Relaxed point defects in HgSe (P3221)

Each is one defect in a periodic cell, named by the atoms that it adds and removes. Nearby atoms may have rearranged, and its site needn't be the most stable one. Unless it was free, the lattice is the bulk crystal's, which may come from another functional.

Sn in place of one Se atom (Hg27Se26Sn), loosely relaxed in r2SCAN+rVV10:
54
Lattice="6.4478 -3.7226 -9.7935 0 7.4453 -9.7935 6.4478 3.7226 9.7935" pbc="T T T"
Hg 5.768 4.743 -16.347
Se 5.385 1.988 -14.733
Hg 5.911 0.092 -13.063
Hg 3.623 3.675 -13.086
Hg 7.809 3.716 -13.078
Se 7.634 1.712 -11.475
Se 5.532 5.303 -11.491
Se 9.659 5.506 -11.471
Hg 12.131 6.212 -9.874
Hg 5.784 2.374 -9.837
Hg 10.065 2.592 -9.789
Hg 7.829 6.224 -9.826
Hg 3.549 5.691 -9.694
Hg 6.887 -1.876 -9.583
Se 8.474 3.781 -8.212
Se 10.601 7.444 -8.244
Se 6.357 7.478 -8.165
Se 4.295 3.608 -8.123
Se 6.115 0.211 -8.02
Hg 3.781 1.008 -6.478
Hg 7.891 1.147 -6.506
Hg 1.634 4.738 -6.475
Hg 10.05 4.857 -6.532
Hg 5.786 4.981 -6.534
Hg 7.927 8.61 -6.495
Se 7.616 -1.89 -5.042
Se 3.279 -1.774 -4.865
Se 9.66 1.963 -4.896
Se 3.332 5.73 -4.921
Se 7.584 5.697 -4.851
Se 5.369 1.936 -4.7
Se 1.146 2.038 -4.742
Hg 9.861 -0.083 -3.394
Hg 7.802 3.711 -3.273
Hg 5.74 7.508 -3.325
Hg 1.454 0.016 -3.191
Hg 3.877 3.78 -3.229
Hg 5.337 0.068 -2.908
Se 11.581 1.855 -1.752
Se 7.539 9.169 -1.65
Se 3.409 1.686 -1.557
Se 7.53 1.809 -1.585
Se 9.733 5.481 -1.607
Se 5.425 5.6 -1.644
Hg 9.821 2.561 -0.024
Hg 7.978 6.256 0.047
Hg 5.831 2.701 0.074
Sn 2.667 0.641 0.885
Se 4.28 4.005 1.595
Se 6.449 7.513 1.642
Se 8.455 3.783 1.735
Hg 3.736 1.421 3.211
Hg 5.835 5.033 3.348
Se 5.506 2.104 4.976

Sn in place of one Se atom (Hg27Se26Sn, charge +2), relaxed in r2SCAN+rVV10:
54
Lattice="6.4478 -3.7226 -9.7935 0 7.4453 -9.7935 6.4478 3.7226 9.7935" pbc="T T T"
Hg 5.74 4.852 -16.418
Se 5.418 1.964 -14.698
Hg 7.844 3.804 -13.127
Se 7.669 1.745 -11.606
Se 5.398 5.371 -11.411
Se 9.65 5.539 -11.423
Hg 5.833 2.409 -9.958
Hg 9.906 2.572 -9.986
Hg 12.107 6.247 -9.851
Hg 7.908 -1.057 -9.84
Hg 3.148 5.929 -9.844
Hg 7.578 5.855 -9.832
Se 6.362 0.039 -8.205
Se 4.345 3.451 -8.184
Se 8.507 3.739 -8.205
Se 10.578 7.447 -8.217
Se 6.329 7.489 -8.105
Sn 3.708 7.127 -7.513
Hg 7.957 1.154 -6.551
Hg 3.479 1.17 -6.5
Hg 5.953 4.451 -6.485
Hg 1.346 4.702 -6.453
Hg 10.032 4.986 -6.546
Hg 7.745 8.716 -6.305
Se 3.316 5.733 -5.227
Se 7.456 -1.704 -4.962
Se 3.298 -1.766 -4.85
Se 1.124 2.036 -4.881
Se 9.674 1.984 -4.867
Se 7.561 5.604 -4.906
Se 5.308 1.858 -4.811
Hg 5.444 7.486 -3.444
Hg 1.463 0.019 -3.301
Hg 12.008 3.709 -3.323
Hg 9.901 7.42 -3.282
Hg 7.868 3.721 -3.2
Hg 5.68 -0.021 -3.08
Hg 9.939 0.125 -3.132
Hg 4.213 3.528 -3.007
Se 5.343 5.57 -1.779
Se 7.503 1.745 -1.609
Se 11.83 1.832 -1.623
Se 9.694 5.489 -1.637
Se 7.525 9.227 -1.634
Se 3.196 1.58 -1.461
Hg 10.035 2.529 0.034
Hg 5.734 2.413 0.116
Hg 8.009 6.243 0.094
Se 4.23 3.942 1.53
Se 6.305 7.449 1.522
Se 8.42 3.662 1.618
Hg 5.785 5.042 3.244
Hg 3.381 2.069 3.415
Se 5.534 2.203 5.09

Sn in place of one Se atom (Hg27Se26Sn, charge +4), relaxed in r2SCAN+rVV10:
54
Lattice="6.4478 -3.7226 -9.7935 0 7.4453 -9.7935 6.4478 3.7226 9.7935" pbc="T T T"
Hg 5.622 4.796 -16.437
Se 5.395 1.959 -14.647
Hg 7.89 3.807 -13.118
Se 7.623 1.774 -11.583
Se 9.644 5.473 -11.496
Se 5.432 5.47 -11.362
Hg 3.288 6.802 -10.47
Hg 9.84 2.528 -10.005
Hg 7.756 -0.925 -9.899
Hg 5.793 2.482 -9.906
Hg 7.782 6.01 -9.786
Hg 12.141 6.278 -9.802
Se 10.503 7.391 -8.256
Se 6.238 0.143 -8.208
Se 8.528 3.747 -8.198
Se 6.369 7.449 -8.118
Se 4.465 3.661 -7.985
Sn 3.918 6.293 -7.771
Hg 7.92 1.177 -6.597
Hg 10.103 4.899 -6.541
Hg 3.376 1.01 -6.355
Hg 7.863 8.631 -6.355
Hg 6.238 4.356 -6.275
Hg 1.196 4.704 -6.312
Se 3.23 5.828 -5.207
Se 7.461 -1.824 -5.097
Se 9.659 1.933 -4.906
Se 1.023 1.997 -4.911
Se 3.329 -1.799 -4.83
Se 5.27 1.826 -4.826
Se 7.723 5.635 -4.723
Hg 4.285 3.793 -3.362
Hg 11.926 3.704 -3.278
Hg 5.564 7.426 -3.315
Hg 9.929 0.071 -3.187
Hg 9.958 7.473 -3.161
Hg 5.748 -0.009 -3.12
Hg 7.959 3.715 -3.073
Se 5.353 5.497 -1.672
Se 7.527 1.714 -1.581
Se 3.097 1.849 -1.571
Se 11.76 1.806 -1.621
Se 7.525 9.281 -1.599
Se 9.795 5.57 -1.474
Hg 5.688 2.384 0.038
Hg 10.013 2.514 0.079
Hg 8.067 6.331 0.185
Se 6.282 7.439 1.548
Se 8.388 3.645 1.648
Se 4.138 3.718 1.565
Hg 5.693 4.977 3.194
Hg 3.345 2.049 3.518
Se 5.53 1.978 4.96
Hg 7.58 3.712 6.438

Sn in place of one Se atom (Hg27Se26Sn, charge +1, atomic moments summing to 0.6 μB), relaxed in r2SCAN+rVV10:
54
Lattice="6.4478 -3.7226 -9.7935 0 7.4453 -9.7935 6.4478 3.7226 9.7935" pbc="T T T"
Hg 5.825 4.825 -16.381
Se 5.407 1.982 -14.697
Hg 7.927 3.72 -13.111
Se 5.562 5.292 -11.477
Se 7.581 1.776 -11.419
Se 9.706 5.501 -11.43
Hg 7.544 -0.912 -9.996
Hg 5.745 2.488 -9.8
Hg 9.966 2.527 -9.817
Hg 3.554 5.725 -9.84
Hg 7.858 6.223 -9.811
Sn 2.323 7.834 -8.701
Se 8.484 3.779 -8.164
Se 6.327 7.444 -8.17
Se 10.673 7.467 -8.236
Se 6.224 0.118 -8.073
Se 4.236 3.634 -8.08
Hg 7.973 1.156 -6.564
Hg 10.082 4.894 -6.538
Hg 5.804 4.952 -6.536
Hg 7.899 8.597 -6.503
Hg 3.553 1.135 -6.4
Hg 1.552 4.712 -6.429
Se 3.282 -1.797 -4.89
Se 7.556 -1.775 -4.95
Se 9.689 1.937 -4.878
Se 3.265 5.703 -4.882
Se 1.122 1.983 -4.827
Se 7.574 5.666 -4.838
Se 5.317 1.909 -4.695
Hg 9.939 -0.068 -3.333
Hg 12.018 3.742 -3.321
Hg 5.688 7.441 -3.339
Hg 10.003 7.397 -3.296
Hg 5.648 -0.143 -3.214
Hg 3.957 3.749 -3.178
Hg 7.803 3.692 -3.249
Se 11.776 1.823 -1.668
Se 7.53 9.143 -1.684
Se 7.53 1.761 -1.6
Se 9.715 5.49 -1.606
Se 5.388 5.552 -1.633
Se 3.098 1.712 -1.413
Hg 9.967 2.523 -0.007
Hg 5.786 10.002 -0.048
Hg 5.802 2.592 0.052
Hg 7.967 6.236 0.073
Se 4.245 3.912 1.556
Se 6.407 7.502 1.625
Se 8.481 3.732 1.66
Hg 3.743 1.362 3.175
Hg 5.804 4.977 3.272
Se 5.504 2.04 4.965
Hg 7.85 3.666 6.498

Sn in place of one Se atom (Hg27Se26Sn, charge +3, atomic moments summing to 0.7 μB), relaxed in r2SCAN+rVV10:
54
Lattice="6.4478 -3.7226 -9.7935 0 7.4453 -9.7935 6.4478 3.7226 9.7935" pbc="T T T"
Hg 5.689 4.805 -16.413
Se 5.398 1.971 -14.644
Hg 7.854 3.818 -13.098
Se 7.569 1.824 -11.496
Se 5.538 5.436 -11.457
Se 9.689 5.483 -11.473
Hg 3.311 6.537 -10.367
Hg 7.788 -0.925 -9.96
Hg 9.875 2.491 -9.949
Hg 5.765 2.54 -9.785
Hg 7.786 5.977 -9.784
Hg 12.123 6.272 -9.801
Se 6.289 0.141 -8.225
Se 8.524 3.752 -8.181
Se 10.535 7.432 -8.22
Se 6.414 7.49 -8.165
Se 4.386 3.794 -7.965
Sn 3.916 6.594 -7.663
Hg 7.942 1.119 -6.549
Hg 10.083 4.92 -6.52
Hg 3.461 1.059 -6.415
Hg 1.232 4.66 -6.36
Hg 6.172 4.415 -6.266
Hg 7.831 8.66 -6.333
Se 7.535 -1.798 -5.105
Se 3.167 5.71 -5.057
Se 9.683 1.934 -4.897
Se 3.315 -1.776 -4.822
Se 5.304 1.871 -4.839
Se 7.71 5.665 -4.741
Hg 3.964 3.74 -3.322
Hg 11.944 3.716 -3.275
Hg 5.516 7.436 -3.302
Hg 5.759 0.003 -3.171
Hg 9.942 0.052 -3.205
Hg 9.971 7.467 -3.186
Hg 7.924 3.749 -3.089
Se 5.334 5.477 -1.701
Se 7.543 1.745 -1.596
Se 3.12 1.76 -1.605
Se 11.783 1.817 -1.614
Se 7.502 9.264 -1.617
Se 9.798 5.583 -1.478
Hg 5.662 2.458 -0.047
Hg 10.027 2.53 0.076
Hg 8.02 6.329 0.134
Se 4.126 3.721 1.548
Se 6.262 7.442 1.536
Se 8.417 3.682 1.647
Hg 5.682 4.924 3.204
Hg 3.421 1.705 3.319
Se 7.465 5.699 4.863
Se 5.498 2.008 4.989
Hg 7.647 3.691 6.419

Sn in place of one Se atom (Hg72Se71Sn, charge -1, atomic moments summing to 0.6 μB), relaxed in r2SCAN+rVV10:
144
Lattice="6.4478 -11.1679 9.7935 -12.8956 0 9.7935 -8.5971 -14.8906 0" pbc="T T T"
Hg -4.988 -8.651 0.019
Hg -7.276 -12.547 0.061
Sn -6.657 -14.904 1.635
Se -4.389 -11.129 1.627
Se -2.235 -7.448 1.629
Se -0.111 -3.769 1.614
Hg -7.194 -17.372 3.231
Hg -2.798 -9.999 3.243
Hg -4.866 -13.762 3.294
Hg -9.299 -13.729 3.272
Hg -7.115 -10.025 3.254
Hg -4.96 -6.298 3.252
Hg -0.662 -6.313 3.258
Hg -2.835 -2.564 3.256
Se -5.283 -1.807 4.832
Se -9.636 -16.698 4.889
Se -5.347 -16.672 4.875
Se -11.803 -12.945 4.922
Se -9.665 -9.204 4.925
Se -5.349 -9.241 4.885
Se -1.039 -9.239 4.904
Se -7.484 -5.516 4.901
Se -3.185 -5.526 4.885
Se 1.114 -5.506 4.875
Se -7.577 -12.9 4.954
Se -3.062 -12.872 4.988
Hg -9.409 -18.621 6.529
Hg -5.137 -18.603 6.516
Hg -15.874 -14.912 6.542
Hg -11.571 -14.877 6.546
Hg -7.286 -14.869 6.527
Hg -2.943 -14.853 6.543
Hg -13.738 -11.167 6.547
Hg -9.4 -11.173 6.524
Hg -5.064 -11.202 6.48
Hg -0.811 -11.201 6.522
Hg -7.248 -7.457 6.522
Hg -2.957 -7.457 6.515
Hg -11.551 -7.45 6.531
Hg 1.341 -7.429 6.52
Hg -5.11 -3.707 6.527
Hg -9.358 -3.701 6.57
Se -11.768 -16.838 8.139
Se -7.477 -16.819 8.142
Se -3.19 -16.808 8.135
Se -3.179 -9.39 8.148
Se 1.115 -9.365 8.149
Se -13.946 -5.685 8.126
Se -5.319 -5.673 8.138
Se -7.369 -2.03 8.07
Se -5.337 -20.539 8.158
Se -18.257 -13.129 8.169
Se -13.958 -13.102 8.176
Se -9.67 -13.088 8.188
Se -5.334 -13.096 8.158
Se -0.976 -13.089 8.234
Se -16.097 -9.384 8.156
Se -11.798 -9.388 8.162
Se -7.485 -9.387 8.156
Se -9.64 -5.669 8.157
Se -1.03 -5.667 8.154
Hg -5.001 -23.506 9.796
Hg -11.413 -19.788 9.782
Hg -7.113 -19.77 9.797
Hg -2.831 -19.772 9.803
Hg -13.56 -16.061 9.769
Hg -9.267 -16.051 9.769
Hg -17.759 -16.048 9.784
Hg -4.963 -16.031 9.774
Hg -0.678 -16.05 9.778
Hg -15.775 -12.35 9.787
Hg -11.453 -12.33 9.817
Hg -7.127 -12.32 9.776
Hg -2.8 -12.318 9.811
Hg 1.473 -12.327 9.794
Hg 5.749 -12.332 9.795
Hg -13.587 -8.616 9.783
Hg -9.273 -8.613 9.782
Hg -4.961 -8.623 9.781
Hg -0.668 -8.611 9.79
Hg -11.42 -4.886 9.78
Hg -7.085 -4.935 9.799
Se -6.529 -22.323 11.441
Se -2.293 -22.27 11.444
Se -12.971 -18.636 11.415
Se -8.672 -18.611 11.425
Se -4.383 -18.579 11.42
Se -0.088 -18.6 11.42
Se -15.112 -14.91 11.42
Se -10.844 -14.918 11.402
Se -6.525 -14.887 11.411
Se -2.227 -14.899 11.429
Se 2.082 -14.903 11.393
Se -8.678 -11.164 11.418
Se -4.379 -11.174 11.43
Se 4.165 -11.168 11.436
Se -0.071 -11.144 11.433
Se -10.825 -7.464 11.425
Se -6.512 -7.483 11.43
Se -2.227 -7.458 11.426
Se -8.655 -3.797 11.428
Se -12.999 -11.168 11.453
Hg -4.941 -21.18 13.05
Hg -15.713 -17.486 13.042
Hg -9.28 -13.762 13.017
Hg -0.645 -13.753 13.04
Hg -9.25 -6.284 13.028
Hg -7.123 -24.909 13.089
Hg -13.556 -21.215 13.062
Hg -9.272 -21.203 13.067
Hg -11.418 -17.484 13.052
Hg -7.11 -17.466 13.06
Hg -2.815 -17.456 13.065
Hg -13.563 -13.757 13.062
Hg -4.971 -13.757 13.065
Hg -11.417 -10.015 13.064
Hg -7.112 -10.048 13.071
Hg -2.814 -10.045 13.071
Se -9.652 -24.145 14.711
Se -16.081 -20.42 14.689
Se -11.794 -20.422 14.697
Se -7.507 -20.411 14.698
Se -13.944 -16.709 14.682
Se -9.649 -16.692 14.679
Se -5.347 -16.678 14.695
Se -11.778 -12.974 14.689
Se -7.524 -12.974 14.651
Se -3.188 -12.974 14.684
Se -5.348 -9.257 14.708
Se -9.64 -9.242 14.694
Hg -11.599 -22.353 16.344
Hg -15.848 -22.327 16.341
Hg -13.722 -18.634 16.327
Hg -9.416 -18.615 16.323
Hg -11.568 -14.9 16.324
Hg -7.238 -14.872 16.333
Hg -9.438 -11.197 16.292
Hg -5.112 -11.194 16.335
Se -11.799 -16.838 17.94
Se -5.425 -13.168 17.896
Se -9.639 -13.104 17.949
Se -13.941 -20.563 17.969
Se -7.507 -9.378 17.958
Hg -9.261 -16.061 19.555

Bi in place of one Se atom (BiHg72Se71, atomic moments summing to 0.7 μB), relaxed in r2SCAN+rVV10:
144
Lattice="6.4478 -11.1679 9.7935 -12.8956 0 9.7935 -8.5971 -14.8906 0" pbc="T T T"
Hg -4.984 -8.613 0.008
Bi -6.707 -14.9 1.63
Se -4.376 -11.137 1.639
Se -2.234 -7.452 1.629
Se -0.089 -3.744 1.62
Hg -7.153 -17.542 3.32
Hg -9.371 -13.712 3.329
Hg -4.882 -13.691 3.279
Hg -7.118 -10.014 3.27
Hg -2.803 -9.988 3.261
Hg -4.973 -6.302 3.264
Hg -0.672 -6.315 3.263
Hg -2.827 -2.577 3.256
Se -9.631 -16.699 4.88
Se -5.345 -16.681 4.878
Se -11.807 -12.95 4.91
Se -7.559 -12.921 4.935
Se -9.645 -9.222 4.898
Se -5.339 -9.236 4.891
Se -1.03 -9.229 4.906
Se -7.49 -5.515 4.894
Se -3.184 -5.523 4.88
Se 1.107 -5.514 4.877
Se -5.306 -1.805 4.856
Se -3.108 -12.893 4.956
Hg -9.41 -18.621 6.529
Hg -5.104 -18.603 6.527
Hg -15.847 -14.919 6.522
Hg -11.556 -14.885 6.541
Hg -7.272 -14.873 6.525
Hg -2.958 -14.873 6.523
Hg -9.393 -11.163 6.529
Hg -5.095 -11.184 6.506
Hg -0.795 -11.179 6.532
Hg -7.251 -7.453 6.518
Hg -2.954 -7.455 6.516
Hg -11.551 -7.446 6.525
Hg 1.358 -7.442 6.527
Hg -9.39 -3.718 6.538
Hg -5.09 -3.731 6.51
Hg -13.733 -11.153 6.552
Se -11.775 -16.836 8.146
Se -7.484 -16.82 8.142
Se -3.203 -16.814 8.141
Se -3.193 -9.387 8.15
Se -13.945 -5.669 8.15
Se -5.325 -5.675 8.138
Se -7.396 -2.008 8.089
Se -5.343 -20.538 8.158
Se -18.257 -13.108 8.175
Se -13.957 -13.099 8.166
Se -9.66 -13.09 8.171
Se -5.345 -13.101 8.153
Se -1.024 -13.101 8.193
Se -16.105 -9.373 8.155
Se -11.791 -9.379 8.156
Se -7.492 -9.383 8.151
Se 1.116 -9.37 8.168
Se -9.637 -5.662 8.155
Se -1.037 -5.664 8.155
Hg -0.73 -23.429 9.741
Hg 5.661 -12.361 9.744
Hg -4.989 -23.495 9.804
Hg -11.422 -19.794 9.791
Hg -7.124 -19.773 9.795
Hg -2.842 -19.75 9.795
Hg -17.768 -16.119 9.776
Hg -13.557 -16.067 9.789
Hg -9.268 -16.058 9.783
Hg -0.687 -16.061 9.796
Hg -4.978 -16.048 9.786
Hg -15.735 -12.341 9.812
Hg -11.437 -12.332 9.808
Hg -7.128 -12.331 9.785
Hg -2.829 -12.336 9.803
Hg 1.449 -12.344 9.808
Hg -13.573 -8.609 9.788
Hg -9.273 -8.615 9.788
Hg -4.975 -8.626 9.788
Hg -0.682 -8.617 9.798
Hg -11.418 -4.896 9.785
Hg -7.1 -4.932 9.792
Se -6.535 -22.32 11.439
Se -2.25 -22.313 11.44
Se -12.981 -18.625 11.42
Se -8.681 -18.61 11.426
Se -4.391 -18.596 11.43
Se -0.093 -18.616 11.43
Se -15.115 -14.901 11.424
Se -10.839 -14.907 11.413
Se -6.532 -14.889 11.422
Se -2.24 -14.899 11.432
Se 2.066 -14.906 11.414
Se -12.992 -11.164 11.436
Se -8.683 -11.162 11.416
Se -4.391 -11.172 11.43
Se -0.1 -11.158 11.439
Se 4.159 -11.163 11.437
Se -10.83 -7.452 11.42
Se -6.53 -7.46 11.422
Se -2.239 -7.449 11.432
Se -8.662 -3.773 11.421
Hg -15.714 -17.484 13.041
Hg -9.275 -13.751 13.033
Hg -9.263 -6.301 13.043
Hg -7.132 -24.904 13.068
Hg -13.573 -21.193 13.055
Hg -9.274 -21.185 13.06
Hg -4.97 -21.173 13.065
Hg -11.42 -17.475 13.05
Hg -7.118 -17.462 13.056
Hg -2.821 -17.462 13.063
Hg -0.666 -13.753 13.056
Hg -13.561 -13.744 13.057
Hg -4.972 -13.749 13.062
Hg -11.42 -10.011 13.053
Hg -7.121 -10.028 13.055
Hg -2.834 -10.026 13.07
Se -9.664 -24.135 14.713
Se -16.098 -20.406 14.685
Se -11.808 -20.408 14.693
Se -7.5 -20.403 14.693
Se -13.955 -16.691 14.679
Se -9.649 -16.682 14.678
Se -5.345 -16.68 14.687
Se -11.783 -12.961 14.687
Se -7.514 -12.966 14.669
Se -3.197 -12.962 14.691
Se -9.642 -9.232 14.686
Se -5.358 -9.24 14.698
Hg -15.877 -22.335 16.314
Hg -11.566 -22.348 16.321
Hg -13.712 -18.625 16.31
Hg -9.415 -18.612 16.313
Hg -11.577 -14.913 16.298
Hg -7.245 -14.896 16.312
Hg -9.412 -11.181 16.302
Hg -5.144 -11.192 16.309
Se -11.809 -16.834 17.944
Se -5.417 -13.136 17.91
Se -13.96 -20.544 17.965
Se -9.656 -13.1 17.955
Se -7.5 -9.363 17.96
Hg -9.276 -16.065 19.576

Cu in place of one Hg atom (CuHg71Se72, charge -1), relaxed in r2SCAN+rVV10:
144
Lattice="6.4478 -11.1679 9.7935 -12.8956 0 9.7935 -8.5971 -14.8906 0" pbc="T T T"
Hg -7.108 -12.315 0.001
Hg -4.949 -8.587 0.008
Hg -2.785 -4.852 0.021
Hg -0.649 -1.122 0.031
Se -6.516 -14.861 1.647
Se -4.361 -11.159 1.64
Se -2.198 -7.432 1.645
Se -0.035 -3.69 1.679
Hg -7.135 -17.361 3.348
Hg -9.181 -13.811 3.346
Hg -7.103 -10.108 3.321
Hg -2.795 -10.027 3.275
Hg -4.938 -6.31 3.275
Hg -0.643 -6.276 3.28
Hg -2.771 -2.59 3.3
Hg -5.05 -13.672 3.36
Se -9.627 -16.645 4.925
Se -11.8 -12.954 4.909
Se -3.15 -12.961 4.897
Se -9.628 -9.259 4.912
Se -5.331 -9.261 4.913
Se -1.024 -9.24 4.9
Se -7.487 -5.522 4.911
Se -3.189 -5.511 4.92
Se 1.132 -5.501 4.909
Se -5.346 -1.795 4.898
Se -5.417 -16.542 5.042
Se -7.451 -13.137 5.046
Hg -9.292 -11.273 6.441
Hg -15.86 -14.895 6.518
Hg -11.532 -14.888 6.537
Cu -6.722 -14.884 6.544
Hg -2.932 -14.887 6.546
Hg -13.703 -11.188 6.512
Hg -5.13 -11.227 6.512
Hg -0.81 -11.17 6.532
Hg -11.552 -7.46 6.54
Hg -7.262 -7.453 6.54
Hg -2.969 -7.44 6.548
Hg 1.344 -7.425 6.546
Hg -9.4 -3.714 6.543
Hg -9.304 -18.515 6.626
Hg -5.126 -18.546 6.579
Hg -5.102 -3.699 6.566
Se -7.451 -16.641 8.026
Se -5.412 -13.242 8.039
Se -13.955 -13.111 8.15
Se -9.631 -13.144 8.146
Se -5.33 -20.527 8.162
Se -11.798 -16.834 8.156
Se -3.145 -16.828 8.177
Se -18.233 -13.096 8.154
Se -1.026 -13.101 8.167
Se -16.069 -9.374 8.173
Se -11.773 -9.389 8.169
Se -7.471 -9.394 8.16
Se -3.19 -9.379 8.167
Se 1.121 -9.368 8.16
Se -13.91 -5.637 8.181
Se -9.624 -5.638 8.185
Se -5.354 -5.638 8.191
Se -1.033 -5.635 8.158
Se -11.79 -1.916 8.172
Se -7.499 -1.927 8.166
Hg -5.081 -16.145 9.704
Hg -9.193 -15.984 9.726
Hg -7.151 -12.44 9.727
Hg -4.943 -23.492 9.816
Hg -2.802 -19.794 9.814
Hg -11.406 -19.749 9.79
Hg -7.116 -19.689 9.75
Hg -0.669 -16.061 9.808
Hg -17.853 -16.012 9.808
Hg -13.556 -16.029 9.792
Hg -2.844 -12.356 9.764
Hg -15.708 -12.325 9.8
Hg -11.381 -12.305 9.763
Hg 1.509 -12.311 9.812
Hg -13.54 -8.587 9.802
Hg -9.26 -8.625 9.787
Hg -4.983 -8.594 9.784
Hg -0.669 -8.588 9.778
Hg -11.386 -4.84 9.825
Hg -7.124 -4.848 9.837
Se -6.511 -22.331 11.431
Se -2.214 -22.336 11.433
Se -12.959 -18.611 11.438
Se -8.664 -18.616 11.438
Se -4.363 -18.614 11.428
Se -0.059 -18.604 11.434
Se -15.117 -14.889 11.428
Se -10.803 -14.927 11.406
Se -6.516 -14.921 11.431
Se -2.228 -14.89 11.431
Se -12.949 -11.18 11.409
Se -8.647 -11.201 11.389
Se -4.402 -11.198 11.389
Se -0.071 -11.164 11.424
Se -2.219 -7.452 11.429
Se -10.804 -7.448 11.425
Se -6.523 -7.438 11.435
Se -4.344 -26.021 11.457
Se -17.287 -18.575 11.473
Se 2.107 -14.875 11.451
Hg -9.24 -21.18 13.038
Hg -11.378 -17.446 13.044
Hg -9.245 -13.772 13.034
Hg -4.939 -13.777 13.041
Hg -7.091 -10.057 13.029
Hg -11.381 -10.041 13.038
Hg -2.823 -10.044 13.01
Hg -7.103 -24.905 13.052
Hg -13.556 -21.178 13.065
Hg -4.937 -21.213 13.064
Hg -7.094 -17.481 13.068
Hg -2.795 -17.473 13.055
Hg -15.716 -17.437 13.092
Hg -0.651 -13.757 13.053
Hg -13.543 -13.748 13.052
Hg -9.257 -6.296 13.069
Se -9.665 -24.147 14.664
Se -16.084 -20.388 14.694
Se -11.777 -20.4 14.691
Se -7.488 -20.409 14.697
Se -13.918 -16.676 14.696
Se -9.624 -16.681 14.708
Se -5.33 -16.695 14.709
Se -11.778 -12.959 14.689
Se -7.492 -12.97 14.682
Se -3.197 -12.965 14.689
Se -9.621 -9.25 14.675
Se -5.341 -9.25 14.67
Hg -15.867 -22.316 16.325
Hg -11.558 -22.335 16.313
Hg -13.708 -18.595 16.344
Hg -9.402 -18.611 16.337
Hg -11.548 -14.876 16.337
Hg -7.251 -14.88 16.334
Hg -9.402 -11.165 16.324
Hg -5.115 -11.164 16.321
Se -7.484 -9.365 17.945
Se -13.922 -20.542 17.955
Se -11.769 -16.807 17.967
Se -9.623 -13.09 17.962
